Relaxed structures: Fm-3m BaS(100) on Pnma GeSe(100)

5 cells of BaS(100) on 6 of GeSe(100), with [011] along [001]; the film is strained by +1.2% and +0.6% in the plane and −0.1% along its normal. The learned potential PET-MAD placed the film on the substrate, for up to three pairs of terminations. DFT then relaxed up to 6 Å on each side of the interface, with the rest of the substrate held and the rest of the film rigid, and the same atoms of each slab alone.

The interface (30 Ba, 60 Ge, 30 S and 60 Se atoms), relaxed in r2SCAN+rVV10:
180
Lattice="0 4.5711 0 -22.7126 0 0 0 0 57.6" pbc="T T F"
Ge -19.879 2.819 6.997
Ge -16.094 2.819 6.997
Ge -12.308 2.819 6.997
Ge -8.523 2.819 6.997
Ge -4.737 2.819 6.997
Ge -0.952 2.819 6.997
Se -21.769 4.536 7.208
Se -17.984 4.536 7.208
Se -14.198 4.536 7.208
Se -10.413 4.536 7.208
Se -6.628 4.536 7.208
Se -2.842 4.536 7.208
Se -19.875 2.262 9.469
Se -16.09 2.262 9.469
Se -12.305 2.262 9.469
Se -8.519 2.262 9.469
Se -4.734 2.262 9.469
Se -0.948 2.262 9.469
Ge -21.769 0.552 9.685
Ge -17.983 0.552 9.685
Ge -14.198 0.552 9.685
Ge -10.412 0.552 9.685
Ge -6.627 0.552 9.685
Ge -2.841 0.552 9.685
Ge -19.873 4.04 12.513
Ge -16.088 4.04 12.513
Ge -12.303 4.04 12.513
Ge -8.517 4.04 12.513
Ge -4.732 4.04 12.513
Ge -0.946 4.04 12.513
Se -21.766 2.337 12.781
Se -17.981 2.337 12.781
Se -14.195 2.337 12.781
Se -10.41 2.337 12.781
Se -6.624 2.337 12.781
Se -2.839 2.337 12.781
Se -19.873 0.052 15.009
Se -16.088 0.052 15.009
Se -12.303 0.052 15.009
Se -8.517 0.052 15.009
Se -4.732 0.052 15.009
Se -0.946 0.052 15.009
Ge -21.766 1.754 15.277
Ge -17.981 1.754 15.277
Ge -14.195 1.754 15.277
Ge -10.41 1.754 15.277
Ge -6.624 1.754 15.277
Ge -2.839 1.754 15.277
Ge -19.873 2.817 17.965
Ge -16.088 2.817 17.965
Ge -12.303 2.817 17.965
Ge -8.517 2.817 17.965
Ge -4.732 2.817 17.965
Ge -0.946 2.817 17.965
Se -21.766 4.519 18.233
Se -17.981 4.519 18.233
Se -14.195 4.519 18.233
Se -10.41 4.519 18.233
Se -6.624 4.519 18.233
Se -2.839 4.519 18.233
Se -19.873 2.234 20.461
Se -16.088 2.234 20.461
Se -12.303 2.234 20.461
Se -8.517 2.234 20.461
Se -4.732 2.234 20.461
Se -0.946 2.234 20.461
Ge -21.766 0.531 20.729
Ge -17.981 0.531 20.729
Ge -14.195 0.531 20.729
Ge -10.41 0.531 20.729
Ge -6.624 0.531 20.729
Ge -2.839 0.531 20.729
Ge -19.873 4.04 23.417
Ge -16.088 4.04 23.417
Ge -12.303 4.04 23.417
Ge -8.517 4.04 23.417
Ge -4.732 4.04 23.417
Ge -0.946 4.04 23.417
Se -21.766 2.337 23.685
Se -17.981 2.337 23.685
Se -14.195 2.337 23.685
Se -10.41 2.337 23.685
Se -6.624 2.337 23.685
Se -2.839 2.337 23.685
Se -19.873 0.052 25.913
Se -16.088 0.052 25.913
Se -12.303 0.052 25.913
Se -8.517 0.052 25.913
Se -4.732 0.052 25.913
Se -0.946 0.052 25.913
Ge -21.766 1.754 26.181
Ge -17.981 1.754 26.181
Ge -14.195 1.754 26.181
Ge -10.41 1.754 26.181
Ge -6.624 1.754 26.181
Ge -2.839 1.754 26.181
Ge -19.806 2.906 28.943
Ge -8.576 2.909 28.937
Ge -4.746 2.905 28.906
Ge -0.918 2.903 28.907
Ge -16.019 2.91 28.986
Ge -12.372 2.911 28.979
Se -21.751 0.035 29.165
Se -17.954 0.027 29.199
Se -14.194 0.015 29.208
Se -10.432 0.029 29.192
Se -6.63 0.035 29.163
Se -2.833 0.039 29.161
Se -4.722 2.323 31.423
Se -0.951 2.321 31.425
Se -19.889 2.291 31.475
Se -8.494 2.295 31.466
Ge -21.804 0.591 31.64
Ge -6.583 0.596 31.631
Ge -2.838 0.617 31.601
Se -16.104 2.281 31.579
Se -12.273 2.285 31.57
Ge -10.365 0.574 31.75
Ge -18.015 0.573 31.771
Ge -14.183 0.651 32.118
Ba -21.019 3.301 34.635
Ba -7.283 3.292 34.629
Ba -2.795 3.255 34.609
S -14.153 1.124 34.652
Ba -16.518 3.365 34.676
Ba -11.779 3.361 34.67
S -5.064 0.97 34.753
S -0.521 0.976 34.753
S -18.691 1.067 34.759
S -9.609 1.058 34.76
Ba -5.053 1.02 37.843
Ba -0.535 1.021 37.843
S -20.955 3.318 37.834
S -16.403 3.331 37.834
S -11.898 3.33 37.831
S -7.344 3.316 37.833
S -2.793 3.307 37.827
Ba -18.717 1.041 37.863
Ba -9.582 1.039 37.861
Ba -14.149 1.052 37.855
S -18.692 1.035 41.035
S -14.15 1.035 41.035
S -9.607 1.035 41.035
S -5.065 1.035 41.035
S -0.522 1.035 41.035
Ba -20.964 3.32 41.035
Ba -16.421 3.32 41.035
Ba -11.879 3.32 41.035
Ba -7.336 3.32 41.035
Ba -2.794 3.32 41.035
Ba -18.692 1.035 44.227
Ba -14.15 1.035 44.227
Ba -9.607 1.035 44.227
Ba -5.065 1.035 44.227
Ba -0.522 1.035 44.227
S -20.964 3.32 44.227
S -16.421 3.32 44.227
S -11.879 3.32 44.227
S -7.336 3.32 44.227
S -2.794 3.32 44.227
S -18.692 1.04 47.433
S -14.15 1.04 47.433
S -9.607 1.04 47.433
S -5.064 1.04 47.433
S -0.522 1.04 47.433
Ba -20.96 3.325 47.426
Ba -16.417 3.325 47.426
Ba -11.874 3.325 47.426
Ba -7.332 3.325 47.426
Ba -2.789 3.325 47.426
Ba -18.689 1.035 50.55
Ba -14.147 1.035 50.55
Ba -9.604 1.035 50.55
Ba -5.062 1.035 50.55
Ba -0.519 1.035 50.55
S -20.962 3.322 50.55
S -16.419 3.322 50.55
S -11.877 3.322 50.55
S -7.334 3.322 50.55
S -2.792 3.322 50.55

The strained slab of Fm-3m BaS(100) alone (30 Ba and 30 S atoms), relaxed in r2SCAN+rVV10:
60
Lattice="0 4.5711 0 -22.7126 0 0 0 0 30.24" pbc="T T F"
S -14.15 1.049 7.2
S -9.608 1.049 7.205
S -5.065 1.049 7.201
S -0.522 1.048 7.201
S -18.693 1.051 7.2
Ba -20.96 3.33 7.198
Ba -16.419 3.334 7.197
Ba -11.877 3.333 7.199
Ba -7.332 3.331 7.199
Ba -2.79 3.331 7.198
Ba -9.606 1.049 10.324
Ba -5.063 1.046 10.325
Ba -0.521 1.047 10.325
Ba -18.692 1.05 10.325
Ba -14.15 1.052 10.325
S -20.964 3.337 10.32
S -16.423 3.339 10.319
S -11.88 3.338 10.321
S -7.336 3.337 10.32
S -2.794 3.336 10.319
S -18.692 1.047 13.528
S -14.15 1.047 13.528
S -9.607 1.047 13.528
S -5.065 1.047 13.528
S -0.522 1.047 13.528
Ba -20.963 3.332 13.528
Ba -16.421 3.332 13.528
Ba -11.879 3.332 13.528
Ba -7.336 3.332 13.528
Ba -2.793 3.332 13.528
Ba -18.692 1.047 16.72
Ba -14.15 1.047 16.72
Ba -9.607 1.047 16.72
Ba -5.065 1.047 16.72
Ba -0.522 1.047 16.72
S -20.963 3.332 16.72
S -16.421 3.332 16.72
S -11.879 3.332 16.72
S -7.336 3.332 16.72
S -2.793 3.332 16.72
S -18.692 1.052 19.926
S -14.149 1.052 19.926
S -9.607 1.052 19.926
S -5.064 1.052 19.926
S -0.522 1.052 19.926
Ba -20.959 3.336 19.919
Ba -16.417 3.336 19.919
Ba -11.874 3.336 19.919
Ba -7.332 3.336 19.919
Ba -2.789 3.336 19.919
Ba -18.689 1.047 23.043
Ba -14.146 1.047 23.043
Ba -9.604 1.047 23.043
Ba -5.061 1.047 23.043
Ba -0.519 1.047 23.043
S -20.962 3.334 23.043
S -16.419 3.334 23.043
S -11.877 3.334 23.043
S -7.334 3.334 23.043
S -2.792 3.334 23.043
